Relaxed structures: P63mc ZnO(11-20) on P2/c GdTaO4(001)

1 cell of ZnO(11-20) on 1 of GdTaO4(001), with [0001] along [100]; the film is strained by −1.2% and −2.4% in the plane and +2.2% along its normal. The learned potential PET-MAD placed the film on the substrate, for up to three pairs of terminations. DFT then relaxed up to 6 Å on each side of the interface, with the rest of the substrate held and the rest of the film rigid, and the same atoms of each slab alone.

The interface (7 Gd, 56 O, 7 Ta and 28 Zn atoms), relaxed in r2SCAN+rVV10:
98
Lattice="5.141 0 0 0 5.4617 0 0 0 53.76" pbc="T T F"
O 0.25 2.74 6.626
O 3.376 5.14 6.809
Gd 1.882 1.294 7.726
Ta 4.482 3.945 7.673
O 0.667 5.08 8.423
O 3.162 2.975 8.763
O 0.49 2.45 9.229
O 3.096 0.409 9.493
Ta 4.282 1.624 10.318
Gd 1.693 4.163 10.308
O 0.291 0.396 11.116
O 2.929 2.407 11.532
O 0.17 3.023 11.736
O 2.782 5.005 12.158
Gd 1.393 1.283 12.941
Ta 3.963 3.785 12.941
O 0.004 5.005 13.723
O 2.629 3.068 14.219
O 4.988 2.394 14.308
O 2.472 0.457 14.803
Ta 3.654 1.676 15.586
Gd 1.083 4.179 15.586
O 4.835 0.457 16.368
O 2.32 2.394 16.863
O 4.678 3.068 16.953
O 2.163 5.005 17.448
Gd 0.774 1.283 18.23
Ta 3.344 3.785 18.23
O 4.526 5.005 19.013
O 2.002 3.053 19.467
O 4.369 2.403 19.626
O 1.845 0.445 20.116
Ta 3.023 1.687 20.879
Gd 0.459 4.184 20.89
O 4.186 0.425 21.682
O 1.643 2.512 22.011
O 4.05 2.96 22.299
O 1.621 5.069 22.813
Gd 0.244 1.296 23.446
Ta 2.783 3.821 23.591
O 4.374 4.608 24.198
O 2.171 2.277 24.474
O 2.141 4.741 25.584
O 4.806 1.292 25.701
Zn 2.869 1.09 25.842
Zn 0.214 4.82 25.845
Zn 2.752 3.887 27.286
O 2.198 2.023 27.426
Zn 0.24 2.082 27.368
O 4.718 3.934 27.411
O 4.766 1.203 29.017
Zn 0.221 4.804 29.042
O 2.186 4.757 28.972
Zn 2.803 1.159 29.056
Zn 2.781 3.914 30.646
O 2.182 2.048 30.677
Zn 0.217 2.062 30.671
O 4.748 3.924 30.669
Zn 2.789 1.176 32.312
O 4.756 1.187 32.313
Zn 0.218 4.784 32.312
O 2.185 4.772 32.312
O 2.185 2.042 33.963
Zn 0.218 2.053 33.964
Zn 2.789 3.907 33.964
O 4.756 3.918 33.964
Zn 2.789 1.176 35.615
O 4.756 1.187 35.616
Zn 0.218 4.784 35.616
O 2.185 4.772 35.615
O 2.185 2.042 37.266
Zn 0.218 2.053 37.267
Zn 2.789 3.907 37.267
O 4.756 3.918 37.267
Zn 2.789 1.176 38.919
O 4.756 1.187 38.919
Zn 0.218 4.784 38.919
O 2.185 4.772 38.918
O 2.185 2.042 40.57
Zn 0.218 2.053 40.57
Zn 2.789 3.907 40.57
O 4.756 3.918 40.571
Zn 2.789 1.176 42.222
O 4.756 1.187 42.222
Zn 0.218 4.784 42.222
O 2.185 4.772 42.221
Zn 0.227 2.072 43.848
Zn 2.798 3.889 43.849
O 2.194 2.025 43.88
O 4.765 3.938 43.881
O 4.75 1.22 45.509
O 2.18 4.747 45.508
Zn 2.789 1.135 45.559
Zn 0.218 4.831 45.557
Zn 0.363 2.283 46.941
Zn 2.936 3.687 46.943
O 2.183 1.992 47.184
O 4.754 3.98 47.185

The strained slab of P63mc ZnO(11-20) alone (28 O and 28 Zn atoms), relaxed in r2SCAN+rVV10:
56
Lattice="5.141 0 0 0 5.4617 0 0 0 34.56" pbc="T T F"
O 4.738 1.255 6.538
O 2.17 4.73 6.54
Zn 2.92 0.964 6.786
Zn 0.35 5.021 6.784
O 2.164 2.024 8.219
Zn 0.201 2.109 8.165
Zn 2.772 3.874 8.165
O 4.734 3.96 8.216
O 4.749 1.218 9.842
O 2.178 4.764 9.843
Zn 2.78 1.167 9.878
Zn 0.21 4.813 9.877
O 2.172 2.049 11.508
Zn 0.202 2.065 11.5
Zn 2.773 3.912 11.498
O 4.742 3.929 11.506
Zn 2.779 1.184 13.149
O 4.746 1.196 13.149
Zn 0.208 4.792 13.149
O 2.176 4.781 13.148
O 2.176 2.05 14.8
Zn 0.208 2.061 14.801
Zn 2.779 3.915 14.8
O 4.746 3.926 14.801
Zn 2.779 1.184 16.452
O 4.746 1.196 16.453
Zn 0.208 4.792 16.452
O 2.176 4.781 16.451
O 2.176 2.05 18.103
Zn 0.208 2.061 18.104
Zn 2.779 3.915 18.104
O 4.746 3.926 18.104
Zn 2.779 1.184 19.755
O 4.746 1.196 19.756
Zn 0.208 4.792 19.755
O 2.176 4.781 19.755
O 2.176 2.05 21.406
Zn 0.208 2.061 21.407
Zn 2.779 3.915 21.407
O 4.746 3.926 21.407
Zn 2.779 1.184 23.058
O 4.746 1.196 23.059
Zn 0.208 4.792 23.059
O 2.176 4.781 23.058
O 2.185 2.033 24.716
Zn 0.218 2.08 24.685
Zn 2.788 3.898 24.686
O 4.755 3.946 24.718
O 4.74 1.228 26.346
O 2.17 4.755 26.345
Zn 2.779 1.143 26.396
Zn 0.209 4.839 26.394
Zn 0.354 2.291 27.777
Zn 2.926 3.695 27.78
O 2.173 2 28.02
O 4.744 3.988 28.022
